Relaxed surfaces of SrRuGe (P4/nmm)

Miller indices refer to the conventional cell with roughly a = 4.4 Å, c = 7.3 Å. A slab's termination, or an adsorbate's site, needn't be the most stable one. Unless it was free, the lattice is the bulk crystal's, which may come from another functional.

A (001) slab (4 Ge, 4 Ru and 4 Sr atoms), relaxed in RPBE:
12
Lattice="4.3725 0 0 0 4.3725 0 0 0 27.0822" pbc="T T F"
Sr 1.093 1.093 7.264
Ge 3.279 3.279 8.407
Ru 3.279 1.093 9.613
Ru 1.093 3.279 9.613
Ge 1.093 1.093 10.831
Sr 3.279 3.279 11.982
Sr 1.093 1.093 15.101
Ge 3.279 3.279 16.252
Ru 3.279 1.093 17.47
Ru 1.093 3.279 17.47
Ge 1.093 1.093 18.675
Sr 3.279 3.279 19.819

A (001) slab with CO added as an adsorbate (1 C, 8 Ge, 1 O, 8 Ru and 8 Sr atoms), relaxed in RPBE with the first 16 atoms held:
26
Lattice="4.3725 4.3725 0 -4.3725 4.3725 0 0 0 27.0822" pbc="T T F"
Sr 1.093 1.093 6.014
Sr 1.093 5.466 6.014
Ge -1.093 3.279 7.157
Ge 3.279 3.279 7.157
Ru -1.093 1.093 8.363
Ru -3.279 3.279 8.363
Ru 1.093 3.279 8.363
Ru -1.093 5.466 8.363
Ge 1.093 1.093 9.581
Ge 1.093 5.466 9.581
Sr -1.093 3.279 10.732
Sr 3.279 3.279 10.732
Sr 1.093 1.093 13.851
Sr 1.093 5.466 13.851
Ge -1.093 3.279 15.002
Ge 3.279 3.279 15.002
Ru 1.101 3.314 16.24
Ru -1.058 5.474 16.239
Ru 3.241 5.457 16.227
Ru 1.085 7.614 16.227
Ge 1.089 1.089 17.302
Ge 1.093 5.465 17.489
Sr -1.095 3.28 18.61
Sr -1.015 7.725 18.762
C -3.48 5.242 19.717
O -2.714 5.976 20.334

A (001) slab with CO added as an adsorbate (1 C, 8 Ge, 1 O, 8 Ru and 8 Sr atoms), relaxed in RPBE with the first 16 atoms held:
26
Lattice="4.3725 4.3725 0 -4.3725 4.3725 0 0 0 27.0822" pbc="T T F"
Sr 1.093 1.093 6.014
Sr 1.093 5.466 6.014
Ge -1.093 3.279 7.157
Ge 3.279 3.279 7.157
Ru -1.093 1.093 8.363
Ru -3.279 3.279 8.363
Ru 1.093 3.279 8.363
Ru -1.093 5.466 8.363
Ge 1.093 1.093 9.581
Ge 1.093 5.466 9.581
Sr -1.093 3.279 10.732
Sr 3.279 3.279 10.732
Sr 1.093 1.093 13.851
Sr 1.093 5.466 13.851
Ge -1.093 3.279 15.002
Ge 3.279 3.279 15.002
Ru -1.093 1.093 16.222
Ru -3.28 3.279 16.222
Ru 1.093 3.279 16.222
Ru -1.093 5.466 16.222
Ge 1.093 1.093 17.419
Ge 1.093 5.466 17.419
Sr -1.093 3.279 18.567
Sr 3.279 3.279 18.606
C 3.279 3.279 21.465
O 3.279 3.279 22.619
